Relaxed point defects in Ba2WO5 (Pnma)

Each is one defect in a periodic cell, named by the atoms that it adds and removes. Nearby atoms may have rearranged, and its site needn't be the most stable one. Unless it was free, the lattice is the bulk crystal's, which may come from another functional.

Ba in place of one O atom (Ba33O79W16, charge +3, atomic moments summing to 0.8 μB), loosely relaxed in r2SCAN:
128
Lattice="-7.4207 -11.4725 0 7.4207 -11.4725 0 -7.4207 0 11.5354" pbc="T T T"
O 0.002 -14.357 0.034
O 0.003 -5.729 0.034
O -0.014 -11.487 0.061
O -0.015 -8.601 0.061
W 1.301 -18.618 0.781
W -6.119 -12.94 0.78
W 1.279 -12.945 0.822
W 1.279 -7.142 0.822
Ba -2.491 -18.634 0.907
Ba 4.931 -12.926 0.908
O -2.072 -15.804 1.016
Ba -2.412 -12.901 1.022
O -2.095 -10.044 1.047
O 5.248 -10.043 0.983
Ba -2.412 -7.187 1.022
O -2.072 -4.284 1.017
O -5.104 -11.516 1.333
O -5.107 -8.572 1.334
O 2.373 -17.291 1.415
O -5.049 -14.27 1.413
O 2.368 -14.304 1.418
O 2.341 -11.561 1.442
O 2.339 -8.527 1.442
O 2.369 -5.785 1.418
O 0.085 -18.693 2.182
O -7.334 -12.865 2.181
O 0.129 -12.967 2.29
O 0.129 -7.12 2.289
Ba -7.337 -10.043 2.422
Ba 0.139 -10.044 2.439
Ba 0.132 -15.781 2.492
Ba 0.133 -4.305 2.491
Ba -3.501 -15.768 3.313
Ba -3.588 -10.044 3.267
Ba 3.884 -10.045 3.277
Ba -3.504 -4.318 3.312
O -3.448 -18.652 3.542
O 3.97 -12.913 3.543
O -3.601 -12.92 3.615
O -3.605 -7.175 3.621
O -1.444 -11.531 4.289
O -1.445 -8.555 4.288
O -1.201 -19.986 4.461
O -1.268 -17.219 4.46
O -8.627 -11.573 4.457
O -5.892 -10.058 4.531
O -1.269 -2.869 4.459
O -1.278 -14.209 4.589
O -1.276 -5.876 4.585
O -5.71 -15.754 4.702
Ba 1.448 -12.923 4.705
Ba 1.454 -7.165 4.702
O -5.71 -4.337 4.705
Ba -6.112 -12.988 4.754
O 1.706 -10.044 4.752
Ba -6.115 -7.096 4.754
W -2.292 -18.636 5.004
W -2.292 -1.452 5.003
W -2.433 -12.884 5.067
W -2.429 -7.197 5.066
O -3.562 -20.137 5.749
O -3.721 -17.227 5.771
O -10.985 -11.428 5.75
O -3.904 -11.429 5.847
O -3.72 -2.866 5.774
O -3.628 -14.341 5.873
O -3.912 -8.672 5.853
O -3.625 -5.753 5.874
Ba -0.428 -10.041 6.121
W -5.354 -10.04 6.307
W -5.052 -15.856 6.513
W -5.052 -4.23 6.516
W -4.72 -21.517 6.574
O -1.635 -18.601 6.813
Ba -8.722 -15.76 6.8
Ba -1.304 -15.797 6.798
O -9.054 -12.96 6.812
Ba -8.688 -10.044 6.784
O -1.736 -7.572 6.847
O -1.732 -12.522 6.851
O -6.177 -17.194 7.027
O -6.175 -2.893 7.031
O -5.842 -20.137 7.14
O -6.102 -14.446 7.067
O 1.577 -11.422 7.14
O -6.101 -5.642 7.069
O -6.175 -11.411 7.197
O -6.188 -8.673 7.188
Ba -2.759 -10.053 7.954
O -3.969 -15.848 8.052
O -11.098 -10.045 8.08
O -3.966 -4.243 8.053
Ba -3.83 -18.611 8.3
Ba -3.963 -13.198 8.29
Ba -11.25 -12.948 8.3
Ba -3.961 -6.895 8.291
Ba -7.57 -18.675 9.028
Ba -0.15 -12.885 9.029
Ba -7.58 -12.896 9.112
O -0.383 -10.043 9.12
Ba -7.581 -7.189 9.111
O -7.566 -15.754 9.306
O -7.567 -4.333 9.306
O -7.584 -10.044 9.362
O -9.787 -17.142 10.146
O -2.368 -14.419 10.147
O -9.798 -14.391 10.216
O -9.82 -11.428 10.234
O -2.495 -11.391 10.155
O -9.821 -8.658 10.234
O -2.498 -8.699 10.151
O -9.798 -5.696 10.217
O -5.384 -18.672 10.531
O -12.803 -12.888 10.53
Ba -5.028 -15.806 10.643
O -5.354 -12.918 10.578
Ba -12.406 -10.043 10.564
O -5.355 -7.171 10.578
Ba -5.028 -4.282 10.642
W -8.727 -15.772 10.768
W -8.765 -10.043 10.8
Ba -5.111 -10.044 10.787
W -1.285 -10.043 10.817
W -8.727 -4.315 10.768
O -7.495 -20.123 11.446
O -0.072 -11.433 11.446
O -7.403 -17.214 11.528
O -7.405 -2.871 11.527

W in place of one O atom (Ba32O79W17, charge +2), loosely relaxed in r2SCAN:
128
Lattice="-7.4207 -11.4725 0 7.4207 -11.4725 0 -7.4207 0 11.5354" pbc="T T T"
O -0.062 -14.343 0.032
O -0.061 -5.734 0.031
O -0.034 -11.483 0.059
O -0.034 -8.594 0.059
O 4.895 -10.038 0.504
W 1.296 -18.574 0.765
W -6.125 -12.975 0.765
W 1.257 -12.928 0.825
W 1.257 -7.148 0.824
Ba -2.517 -18.662 0.886
Ba 4.903 -12.885 0.885
O -2.079 -15.841 1.043
O -2.079 -4.235 1.042
Ba -2.418 -12.88 1.077
O -2.098 -10.038 1.107
Ba -2.417 -7.195 1.078
O -5.198 -11.474 1.29
O -5.198 -8.603 1.29
O 2.425 -17.315 1.406
O 2.32 -14.322 1.389
O -4.997 -14.234 1.408
O 2.319 -11.565 1.45
O 2.319 -8.511 1.449
O 2.322 -5.754 1.388
O 0.071 -18.717 2.148
O -7.351 -12.831 2.148
O 0.113 -12.952 2.293
O 0.114 -7.125 2.293
Ba 0.117 -15.792 2.507
Ba -7.255 -10.038 2.508
Ba 0.131 -10.038 2.489
Ba 0.117 -4.284 2.506
Ba 3.867 -10.038 3.221
Ba -3.573 -15.807 3.3
Ba -3.573 -4.269 3.299
Ba -3.564 -10.038 3.426
O -3.456 -18.629 3.467
O 3.965 -12.92 3.467
O -3.707 -12.696 3.783
O -3.708 -7.38 3.783
O -1.433 -14.315 4.298
O -1.433 -5.762 4.295
O -1.254 -20.012 4.375
O -1.25 -17.259 4.427
O -1.34 -11.581 4.397
O -8.674 -11.538 4.375
O -1.342 -8.496 4.394
O -1.25 -2.819 4.428
O -5.775 -15.816 4.735
Ba 1.432 -12.898 4.74
Ba 1.432 -7.177 4.74
O -5.775 -4.262 4.735
O -5.729 -10.038 4.842
O 1.666 -10.038 4.756
Ba -6.163 -12.874 4.892
Ba -6.163 -7.203 4.892
W -2.324 -18.642 4.961
W -2.324 -1.436 4.961
W -2.364 -12.961 5.061
W -2.365 -7.115 5.06
O -3.603 -20.117 5.668
O -3.691 -17.246 5.721
O -11.024 -11.433 5.668
O -3.692 -2.832 5.72
O -3.714 -14.362 5.807
O -3.712 -5.716 5.807
O -3.455 -11.343 6.315
O -3.454 -8.736 6.315
Ba -0.584 -10.036 6.387
W -4.745 -21.511 6.523
W -5.028 -15.835 6.517
W -5.028 -4.241 6.516
Ba -1.261 -15.819 6.733
Ba -8.681 -15.731 6.733
Ba -8.569 -10.039 6.684
O -1.541 -7.011 6.748
O -1.626 -18.657 6.762
O -1.544 -13.069 6.751
O -9.048 -12.894 6.762
W -5.096 -10.038 6.803
O -5.848 -20.133 7.118
O -6.09 -17.216 7.076
O -6.11 -14.483 7.123
O 1.572 -11.416 7.117
O -6.109 -5.594 7.123
O -6.09 -2.861 7.076
O -6.172 -11.496 7.243
O -6.172 -8.58 7.244
W -3.072 -10.04 7.939
O -3.894 -15.882 8.014
O -11.056 -10.039 7.993
O -3.893 -4.195 8.014
Ba -3.826 -18.628 8.266
Ba -3.939 -13.164 8.291
Ba -11.247 -12.92 8.267
Ba -3.939 -6.914 8.291
Ba -7.585 -18.61 8.979
Ba -0.164 -12.938 8.979
Ba -7.591 -12.863 9.098
O -0.07 -10.039 9.137
Ba -7.59 -7.214 9.097
O -7.642 -15.735 9.303
O -7.641 -4.342 9.302
O -7.677 -10.039 9.357
O -2.468 -11.289 9.469
O -2.467 -8.788 9.468
O -9.801 -17.156 10.21
O -2.38 -14.393 10.209
O -9.886 -14.389 10.264
O -9.87 -11.422 10.298
O -9.869 -8.653 10.298
O -9.886 -5.687 10.264
O -5.428 -18.718 10.516
O -12.848 -12.832 10.517
Ba -12.38 -10.038 10.523
Ba -5.06 -15.778 10.585
O -5.374 -12.927 10.585
W -1.256 -10.038 10.582
O -5.374 -7.151 10.584
Ba -5.06 -4.299 10.584
Ba -5.11 -10.039 10.696
W -8.774 -15.735 10.787
W -8.795 -10.038 10.836
W -8.774 -4.341 10.787
O -7.747 -20.086 11.376
O -0.327 -11.464 11.375
O -7.366 -17.191 11.526
O -7.365 -2.886 11.526

W in place of one O atom (Ba32O79W17, charge +4), loosely relaxed in r2SCAN:
128
Lattice="-7.4207 -11.4725 0 7.4207 -11.4725 0 -7.4207 0 11.5354" pbc="T T T"
O 0.038 -14.357 0.001
O 0.038 -5.721 0.001
O -0.008 -11.475 0.066
O -0.002 -8.608 0.067
Ba -2.453 -18.662 0.817
W 1.248 -18.606 0.782
W -6.182 -12.939 0.787
Ba 4.959 -12.889 0.825
O 5.239 -10.041 0.814
O -2.104 -15.779 0.916
Ba -2.449 -12.918 0.862
W 1.283 -12.927 0.855
Ba -2.449 -7.159 0.864
W 1.286 -7.153 0.858
O -2.103 -4.299 0.92
O -2.137 -10.039 0.98
O -5.142 -8.53 1.44
O 2.3 -17.266 1.472
O -5.133 -14.281 1.485
O 2.355 -14.281 1.504
O 2.305 -11.561 1.534
O -5.148 -11.548 1.453
O 2.306 -8.517 1.541
O 2.353 -5.797 1.508
O 0.014 -18.669 2.185
O -7.423 -12.877 2.186
Ba -7.36 -10.034 2.174
O 0.049 -7.119 2.249
O 0.051 -12.961 2.251
Ba 0.106 -15.765 2.454
Ba 0.108 -10.041 2.522
Ba 0.107 -4.318 2.453
Ba -3.568 -10.036 3.164
Ba -3.472 -15.847 3.251
Ba 3.948 -10.038 3.34
Ba -3.473 -4.234 3.254
O -3.082 -18.869 3.499
O -3.413 -12.939 3.493
O 4.281 -12.689 3.533
O -3.425 -7.14 3.502
O -1.193 -14.334 4.498
Ba -5.986 -13.091 4.513
O -1.303 -11.543 4.461
O -1.309 -8.533 4.46
Ba -6.004 -6.984 4.543
O -1.196 -5.745 4.496
O -1.158 -17.34 4.644
O -8.584 -14.226 4.631
Ba 1.414 -12.913 4.649
O 1.705 -10.032 4.614
O -5.664 -15.831 4.671
Ba 1.397 -7.171 4.658
O -5.662 -4.244 4.676
O -8.401 -11.429 4.819
O -8.365 -8.676 4.823
W -2.29 -12.989 4.975
W -2.293 -7.086 4.977
W -2.357 -18.613 5.191
W -9.751 -12.943 5.185
W -7.209 -10.052 5.477
O -3.632 -17.316 5.689
O -3.68 -14.368 5.723
O -3.812 -11.407 5.678
O -3.803 -8.665 5.693
O -3.672 -5.706 5.731
O -3.626 -2.765 5.711
O -3.668 -20.108 5.836
O -11.118 -11.413 5.867
W -4.862 -10.032 6.417
W -5.061 -15.725 6.494
W 2.263 -10.056 6.451
W -5.052 -4.34 6.499
O -6.397 -11.395 6.648
Ba -1.23 -10.036 6.723
O -6.379 -8.703 6.671
O -1.758 -12.842 6.805
O -1.753 -7.234 6.807
Ba -8.721 -15.783 6.878
Ba -1.293 -15.774 6.869
O 1.155 -11.439 6.88
O 1.171 -8.639 6.866
O -6.089 -17.148 7.005
O -6.119 -14.369 7.028
O -9.127 -12.85 6.986
O -9.116 -7.228 6.985
O -6.11 -5.701 7.031
O -6.088 -2.922 7.009
Ba -9.383 -10.031 7.553
O -3.911 -15.812 7.95
O -3.914 -4.267 7.967
O -4.358 -21.487 8.159
O -4.501 -10.063 8.196
Ba -3.952 -18.577 8.291
Ba -11.37 -12.976 8.298
Ba -3.886 -12.939 8.274
Ba -3.885 -7.129 8.279
Ba -7.522 -18.659 9.005
Ba -0.108 -12.899 9.011
Ba -7.486 -12.867 9.071
Ba -7.485 -7.207 9.071
O -0.078 -10.042 9.205
O -7.451 -15.762 9.288
O -7.459 -4.313 9.288
O -7.409 -10.042 9.384
O -9.722 -17.128 10.04
O -2.311 -14.421 10.049
O -2.348 -11.412 9.962
O -2.351 -8.672 9.955
O -9.72 -14.385 10.082
O -9.697 -11.378 10.067
O -9.691 -8.694 10.07
O -9.727 -5.691 10.086
O -5.308 -18.627 10.589
O -12.727 -12.925 10.598
O -5.276 -12.896 10.647
W -1.303 -10.039 10.596
O -5.273 -7.182 10.65
W -8.674 -15.761 10.698
Ba -4.958 -15.754 10.667
Ba -12.41 -10.04 10.688
W -8.679 -4.316 10.701
Ba -4.962 -4.321 10.674
W -8.625 -10.038 10.807
Ba -4.941 -10.039 10.796
O -7.456 -20.069 11.441
O -0.031 -11.482 11.442
O -7.41 -17.205 11.513
O -7.413 -2.872 11.513

W in place of one O atom (Ba32O79W17, charge +6), loosely relaxed in r2SCAN:
128
Lattice="-7.4207 -11.4725 0 7.4207 -11.4725 0 -7.4207 0 11.5354" pbc="T T T"
O 0.033 -14.344 0.011
O 0.035 -5.733 0.01
O 0.003 -11.464 0.071
O 0.002 -8.613 0.071
Ba -2.442 -18.669 0.834
W 1.249 -18.606 0.782
W -6.172 -12.944 0.783
Ba 4.979 -12.88 0.834
O 5.244 -10.039 0.777
O -2.11 -15.772 0.913
Ba -2.459 -12.91 0.872
W 1.287 -12.924 0.875
Ba -2.46 -7.166 0.872
W 1.287 -7.153 0.876
O -2.11 -4.307 0.913
O -2.149 -10.039 0.965
O -5.137 -11.55 1.45
O -5.138 -8.529 1.449
O 2.284 -17.271 1.517
O -5.138 -14.28 1.517
O 2.341 -14.287 1.523
O 2.341 -5.792 1.524
O 2.299 -11.557 1.56
O 2.298 -8.522 1.561
Ba -7.34 -10.039 2.066
O 0.003 -18.69 2.176
O -7.419 -12.86 2.176
O 0.038 -12.946 2.255
O 0.037 -7.131 2.254
Ba 0.086 -15.759 2.448
Ba 0.086 -4.318 2.448
Ba 0.08 -10.039 2.537
Ba -3.491 -15.832 3.222
Ba -3.545 -10.039 3.154
Ba -3.49 -4.245 3.222
Ba 3.937 -10.04 3.297
O -3.176 -18.834 3.519
O -3.445 -12.9 3.543
O 4.244 -12.719 3.52
O -3.444 -7.179 3.543
O -1.182 -14.349 4.484
Ba -5.999 -13.135 4.475
O -1.355 -11.543 4.489
O -1.354 -8.536 4.489
Ba -5.998 -6.943 4.475
O -1.182 -5.73 4.485
O -1.199 -17.355 4.629
O -8.619 -14.196 4.629
O 1.703 -10.039 4.622
O -5.668 -15.817 4.693
Ba 1.364 -12.918 4.66
O -8.443 -11.404 4.679
O -8.443 -8.674 4.68
Ba 1.364 -7.159 4.66
O -5.667 -4.261 4.693
W -2.285 -13.035 4.992
W -2.285 -7.044 4.992
W -2.446 -18.559 5.199
W -2.446 -1.519 5.199
W -7.417 -10.039 5.291
O -3.672 -17.292 5.737
O -3.663 -14.366 5.736
O -3.663 -5.712 5.736
O -3.671 -2.788 5.739
O -3.658 -20.119 5.831
O -11.078 -11.433 5.831
O -3.872 -11.401 5.81
O -3.872 -8.677 5.81
O -6.394 -11.24 6.422
W 2.285 -10.039 6.446
O -6.393 -8.837 6.422
W -5.085 -15.706 6.516
W -5.084 -4.372 6.516
W -4.797 -10.039 6.559
Ba -1.164 -10.04 6.713
O -1.742 -12.851 6.808
O -1.741 -7.228 6.808
O -6.22 -20.11 6.878
Ba -8.697 -15.757 6.885
Ba -1.276 -15.794 6.885
O -9.091 -12.802 6.937
O 1.201 -11.441 6.877
O -9.091 -7.277 6.936
O -6.115 -17.118 7.022
O -6.112 -14.323 7.035
O -6.112 -5.755 7.034
O -6.115 -2.96 7.022
Ba -9.366 -10.039 7.592
O -3.919 -15.802 7.963
O -3.92 -4.277 7.963
O -4.331 -21.513 8.149
O -4.315 -10.039 8.244
Ba -3.935 -18.564 8.326
Ba -11.356 -12.986 8.326
Ba -3.831 -13.04 8.349
Ba -3.83 -7.038 8.35
Ba -7.489 -18.645 9.014
Ba -0.068 -12.905 9.014
Ba -7.481 -12.892 9.109
Ba -7.481 -7.185 9.109
O -0.055 -10.039 9.191
O -7.441 -15.75 9.297
O -7.44 -4.328 9.297
O -7.373 -10.039 9.367
O -2.327 -11.416 9.93
O -2.327 -8.661 9.93
O -2.283 -14.419 10.05
O -9.703 -17.131 10.05
O -9.706 -14.383 10.072
O -9.661 -11.38 10.057
O -9.662 -8.698 10.057
O -9.704 -5.694 10.071
O -5.277 -18.607 10.607
O -12.698 -12.943 10.608
W -1.296 -10.039 10.561
W -8.664 -15.756 10.708
Ba -4.955 -15.765 10.696
O -5.272 -12.886 10.668
Ba -12.374 -10.039 10.674
O -5.272 -7.192 10.668
W -8.663 -4.32 10.708
Ba -4.955 -4.313 10.696
W -8.589 -10.038 10.818
Ba -4.93 -10.039 10.849
O -7.433 -20.059 11.416
O -0.012 -11.491 11.416
O -7.395 -17.191 11.524
O -7.396 -2.886 11.523

W in place of one O atom (Ba32O79W17, charge +8), loosely relaxed in r2SCAN:
128
Lattice="-7.4207 -11.4725 0 7.4207 -11.4725 0 -7.4207 0 11.5354" pbc="T T T"
O -0.34 -2.67 0.148
W -0.214 -0.92 0.248
W 1.243 -12.891 0.709
W 1.34 -7.231 0.727
W 1.364 -18.465 0.771
O -2.037 -15.818 1.018
O -4.761 -14.261 1.002
Ba 4.403 -13.268 1.038
O 6.239 -10.845 0.992
O -1.984 -9.952 1.042
Ba -2.373 -7.201 1.034
O -2.152 -4.362 0.986
Ba -2.489 -18.465 1.051
Ba -2.003 -12.918 1.113
O -4.378 -11.356 1.146
O 2.412 -11.55 1.219
O 2.529 -17.236 1.304
O 2.229 -14.369 1.29
O -5.205 -8.566 1.279
O 2.445 -8.542 1.289
O 2.324 -5.751 1.265
W -5.096 -12.773 1.868
O -6.926 -12.489 2.122
O 0.192 -18.559 2.226
O 0.194 -7.15 2.204
O 0.303 -12.838 2.306
Ba 0.123 -15.743 2.518
Ba 0.183 -10.022 2.474
Ba 0.063 -4.479 2.489
Ba -7.21 -9.658 2.83
Ba -3.664 -15.922 3.28
Ba 3.808 -10.063 3.289
Ba -3.565 -9.828 3.326
Ba -3.637 -4.385 3.338
O -4.272 -12.932 3.42
O -3.596 -18.703 3.488
O 3.736 -12.881 3.517
O -3.63 -7.163 3.581
O -1.769 -14.2 3.864
O -1.71 -11.565 4.001
O -1.364 -2.741 4.185
O -1.416 -17.268 4.343
O -8.82 -11.499 4.318
O -1.349 -8.504 4.321
O -1.35 -20.01 4.431
O -1.367 -5.764 4.36
O -5.844 -15.645 4.809
Ba 1.359 -12.923 4.817
O 1.616 -10.068 4.791
Ba 1.284 -7.206 4.815
O -5.768 -10.122 4.932
O -5.83 -4.326 4.856
W -2.446 -1.431 4.907
W -2.46 -18.653 4.968
W -2.493 -12.923 4.984
Ba -6.135 -7.102 4.984
W -2.39 -7.142 4.986
Ba -6.442 -12.86 5.203
O -3.784 -17.225 5.692
O -3.682 -14.291 5.695
O -3.683 -11.598 5.74
O -3.624 -2.899 5.727
O -3.725 -20.083 5.751
O -3.659 -8.652 5.806
O -3.708 -5.756 5.793
O -3.707 -0.025 5.767
O -1.32 -12.977 6.378
W -5.014 -15.793 6.534
Ba -1.208 -10.003 6.52
W -4.992 -21.51 6.557
Ba -1.264 -15.894 6.611
W -4.917 -4.337 6.585
O -1.642 -18.589 6.731
Ba -8.688 -15.733 6.651
O -8.956 -12.913 6.662
Ba -8.747 -10.03 6.716
W -4.912 -10.023 6.654
O -1.592 -7.174 6.723
O -6.061 -20.152 7.175
O -6.069 -17.138 7.16
O 1.374 -11.413 7.195
O -5.895 -2.892 7.174
O -5.978 -14.408 7.285
O -5.922 -8.668 7.328
O -6.014 -5.643 7.276
O -5.929 -11.395 7.363
O -3.727 -15.764 7.876
O -3.613 -10.177 8.001
O -11.208 -10.042 7.979
O -3.724 -4.303 8.006
Ba -3.847 -18.625 8.182
Ba -11.137 -12.89 8.177
Ba -3.804 -12.985 8.264
Ba -3.774 -7.186 8.273
Ba -0.074 -13.114 8.562
Ba -7.532 -18.444 8.942
Ba -7.576 -12.906 9.048
Ba -7.598 -7.22 9.036
O -0.523 -9.859 9.167
O -7.684 -15.727 9.278
O -7.72 -10.058 9.263
O -7.677 -4.159 9.342
O -9.941 -5.792 10.097
O -9.795 -17.213 10.216
O -2.529 -14.487 10.21
O -9.94 -14.408 10.239
O -9.844 -8.627 10.218
O -9.905 -11.402 10.281
Ba -5.134 -15.752 10.406
Ba -5.308 -10.07 10.386
Ba -12.222 -9.796 10.443
Ba -5.076 -4.454 10.401
O -5.45 -18.711 10.495
O -5.285 -12.934 10.486
O -1.476 -11.909 10.466
O -5.38 -7.1 10.468
O -2.852 -8.997 10.614
W -8.834 -15.742 10.746
W -1.321 -9.838 10.746
W -8.923 -4.467 10.715
W -8.818 -10.028 10.77
O -13.573 -12.087 10.885
O -7.724 -20.069 11.526
O -7.352 -17.191 11.517
O -7.491 -14.276 11.497
O -7.44 -11.504 11.504
O -7.378 -8.578 11.477
O -7.525 -5.657 11.477

W in place of one O atom (Ba32O79W17, charge -2), loosely relaxed in r2SCAN:
128
Lattice="-7.4207 -11.4725 0 7.4207 -11.4725 0 -7.4207 0 11.5354" pbc="T T T"
O -0.026 -20.036 0.008
O -0.001 -14.326 0.018
O -0.083 -11.469 0.028
O -0.079 -8.569 0.026
W -6.187 -12.858 0.724
W 1.268 -18.671 0.766
W 1.271 -12.943 0.8
Ba 4.949 -12.846 0.825
O 5.143 -10.001 0.784
W 1.247 -7.114 0.803
Ba -2.468 -18.644 0.854
O -2.08 -15.754 1.042
Ba -2.462 -12.908 1.049
Ba -2.48 -7.165 1.041
O -2.101 -4.298 1.041
O -2.122 -10.014 1.1
O -5.099 -14.258 1.282
O -5.088 -11.503 1.331
O 2.376 -17.292 1.381
O 2.365 -14.296 1.385
O 2.315 -11.538 1.399
O -5.045 -8.553 1.355
O 2.283 -8.507 1.429
O 2.344 -5.758 1.381
O 0.128 -18.631 2.237
O -7.311 -12.9 2.211
O 0.138 -12.929 2.274
O 0.089 -7.09 2.258
Ba 0.117 -15.825 2.501
Ba -7.296 -10.026 2.472
Ba 0.115 -10.035 2.469
Ba 0.122 -4.219 2.472
Ba 3.839 -10.044 3.225
Ba -3.584 -15.764 3.263
Ba -3.587 -4.277 3.283
O -3.473 -18.654 3.437
O 3.962 -12.92 3.438
Ba -3.682 -10.094 3.388
O -3.664 -13.029 3.513
O -3.715 -7.49 3.9
O -1.321 -20.041 4.35
O -1.415 -14.336 4.333
O -1.427 -11.569 4.252
O -1.488 -5.756 4.285
O -1.27 -17.286 4.422
O -8.708 -11.529 4.356
O -1.226 -8.463 4.405
O -1.263 -2.809 4.432
O -5.798 -15.87 4.714
O 1.642 -10.077 4.729
Ba 1.387 -7.195 4.737
O -5.786 -4.243 4.732
Ba 1.34 -12.915 4.765
O -5.815 -9.982 4.781
Ba -6.103 -12.79 4.869
Ba -6.189 -7.313 4.946
W -2.373 -18.648 4.951
W -2.459 -12.91 4.971
W -2.357 -1.429 4.957
W -2.332 -7.159 5.091
O -3.645 -22.92 5.672
O -3.676 -20.11 5.668
O -3.684 -17.297 5.722
O -3.686 -2.812 5.714
O -3.733 -14.461 5.78
O -3.715 -11.641 5.793
O -3.742 -5.692 5.813
Ba -0.812 -10.125 6.405
W -4.835 -21.517 6.503
W -5.033 -15.814 6.499
O -3.244 -8.891 6.481
W -5.024 -4.274 6.513
Ba -8.398 -10.042 6.623
Ba -1.271 -15.764 6.661
Ba -8.679 -15.718 6.709
O -1.562 -13.012 6.676
O -9.017 -7.246 6.745
O -9.027 -12.859 6.755
O -1.534 -6.931 6.772
W -4.842 -10.116 6.922
O -6.091 -17.225 7.049
O -5.95 -20.155 7.097
O -6.131 -14.475 7.092
O 1.507 -11.436 7.115
O -6.131 -5.606 7.133
O -6.095 -2.873 7.07
O -6.047 -11.522 7.307
O -5.982 -8.616 7.32
O -3.92 -15.912 8.007
O -11.125 -10.035 7.965
O -3.898 -4.165 8.011
Ba -3.812 -18.646 8.239
Ba -3.874 -13.101 8.239
Ba -11.242 -12.899 8.244
Ba -3.916 -6.944 8.295
W -2.991 -9.938 8.511
Ba -7.525 -18.631 8.994
Ba -0.172 -12.878 8.97
Ba -7.578 -12.874 9.089
Ba -7.584 -7.195 9.071
O -0.049 -10.025 9.246
O -7.633 -15.737 9.278
O -7.749 -10.028 9.321
O -7.68 -4.312 9.253
O -2.369 -11.446 9.741
O -2.281 -8.437 9.854
O -9.899 -17.056 10.211
O -2.487 -14.441 10.207
O -9.805 -14.332 10.24
O -9.837 -5.717 10.248
O -9.937 -11.401 10.29
O -9.924 -8.644 10.29
O -5.36 -18.627 10.517
O -12.832 -12.877 10.467
Ba -5.025 -15.815 10.61
O -5.367 -12.9 10.559
Ba -12.439 -10.027 10.554
O -5.381 -7.143 10.569
Ba -5.062 -4.24 10.583
Ba -5.277 -10.019 10.678
W -1.274 -9.974 10.656
W -8.75 -15.75 10.781
W -8.848 -10.032 10.826
W -8.769 -4.302 10.771
O -7.448 -17.166 11.518
O -0.087 -11.502 11.51
O -7.436 -5.706 11.531
O -7.484 -2.879 11.487

W in place of one O atom (Ba32O79W17, charge -4), loosely relaxed in r2SCAN:
128
Lattice="-7.4207 -11.4725 0 7.4207 -11.4725 0 -7.4207 0 11.5354" pbc="T T T"
O -0.083 -11.5 0.01
O -0.083 -8.578 0.011
W 1.281 -18.669 0.725
W -6.14 -12.88 0.724
W 1.275 -12.962 0.786
W 1.274 -7.115 0.786
Ba -2.48 -18.651 0.903
Ba 4.941 -12.899 0.904
Ba -2.458 -12.915 1.046
O 5.164 -10.038 1.005
Ba -2.458 -7.163 1.046
O -2.064 -15.747 1.065
O -2.118 -10.039 1.09
O -2.065 -4.33 1.065
O 2.372 -17.257 1.275
O -5.049 -14.293 1.275
O -4.991 -11.538 1.298
O -4.993 -8.539 1.298
O 2.397 -14.308 1.367
O 2.304 -11.549 1.404
O 2.304 -8.528 1.403
O 2.397 -5.769 1.366
O 0.191 -18.659 2.242
O -7.229 -12.889 2.242
O 0.13 -12.99 2.251
O 0.13 -7.088 2.251
Ba 0.124 -10.039 2.442
Ba 0.147 -15.852 2.49
Ba -7.328 -10.038 2.463
Ba 0.146 -4.224 2.489
Ba -3.588 -15.763 3.276
Ba 3.81 -10.038 3.273
Ba -3.588 -4.313 3.276
Ba -3.727 -10.039 3.36
O -3.533 -18.647 3.498
O 3.888 -12.901 3.498
O -3.677 -12.973 3.558
O -3.678 -7.104 3.558
O -1.346 -11.606 4.222
O -1.348 -8.471 4.22
O -1.365 -20.046 4.347
O -1.422 -14.349 4.316
O -8.786 -11.504 4.348
O -1.422 -5.729 4.315
O -1.284 -17.304 4.415
O -1.284 -2.773 4.415
O -6.009 -10.039 4.587
O -5.79 -15.86 4.735
O 1.631 -15.69 4.735
O 1.588 -10.038 4.749
Ba 1.311 -12.902 4.783
Ba 1.311 -7.175 4.783
Ba -6.058 -12.731 4.925
Ba -6.059 -7.347 4.925
W -2.386 -18.66 4.976
W -2.418 -12.898 4.964
W -2.418 -7.179 4.963
W -2.386 -1.416 4.977
O -3.721 -20.089 5.736
O 3.7 -11.461 5.736
O -3.666 -17.25 5.757
O -3.755 -14.39 5.797
O -3.556 -11.47 5.798
O -3.557 -8.605 5.798
O -3.754 -5.686 5.796
O -3.667 -2.827 5.757
Ba -0.966 -10.038 6.397
W -4.908 -21.511 6.535
W -5.021 -15.8 6.52
W -5.02 -4.277 6.519
Ba -8.119 -10.039 6.556
Ba -8.683 -15.774 6.66
Ba -1.263 -15.776 6.66
O -1.556 -13.042 6.67
O -1.555 -7.036 6.669
O -9.002 -12.812 6.756
O -9.001 -7.264 6.756
W -4.523 -10.038 6.996
O -6.027 -20.137 7.124
O -6.094 -17.199 7.079
O -6.13 -14.462 7.124
O 1.393 -11.412 7.124
O -6.129 -5.616 7.124
O -6.094 -2.879 7.079
O -5.812 -11.449 7.377
O -5.813 -8.628 7.378
O -3.898 -15.895 8.016
O -11.264 -10.038 8.043
O -3.898 -4.182 8.015
Ba -3.818 -18.664 8.245
Ba -11.239 -12.885 8.245
Ba -3.842 -13.09 8.292
Ba -3.842 -6.987 8.293
W -2.848 -10.038 8.844
Ba -7.621 -18.707 8.982
Ba -0.202 -12.843 8.982
Ba -7.558 -12.883 9.067
O -0.553 -10.039 9.063
Ba -7.558 -7.194 9.068
O -7.679 -15.793 9.252
O -7.759 -10.04 9.293
O -7.679 -4.285 9.252
O -2.345 -11.625 10.085
O -2.343 -8.452 10.085
O -9.801 -14.328 10.24
O -9.802 -5.748 10.24
O -9.944 -17.061 10.255
O -2.523 -14.488 10.255
O -9.938 -11.414 10.282
O -9.937 -8.662 10.282
O -5.401 -18.641 10.444
O -12.822 -12.907 10.444
O -5.381 -12.926 10.546
O -5.382 -7.151 10.545
Ba -5.044 -15.819 10.562
Ba -12.415 -10.038 10.578
Ba -5.045 -4.256 10.561
Ba -5.301 -10.038 10.673
W -8.753 -15.762 10.784
W -8.841 -10.039 10.818
W -8.753 -4.314 10.784
W -1.268 -10.038 10.862
O -7.402 -20.087 11.518
O -7.486 -17.223 11.511
O -7.395 -14.386 11.525
O -14.823 -11.463 11.518
O -7.396 -5.691 11.526
O -7.485 -2.853 11.511
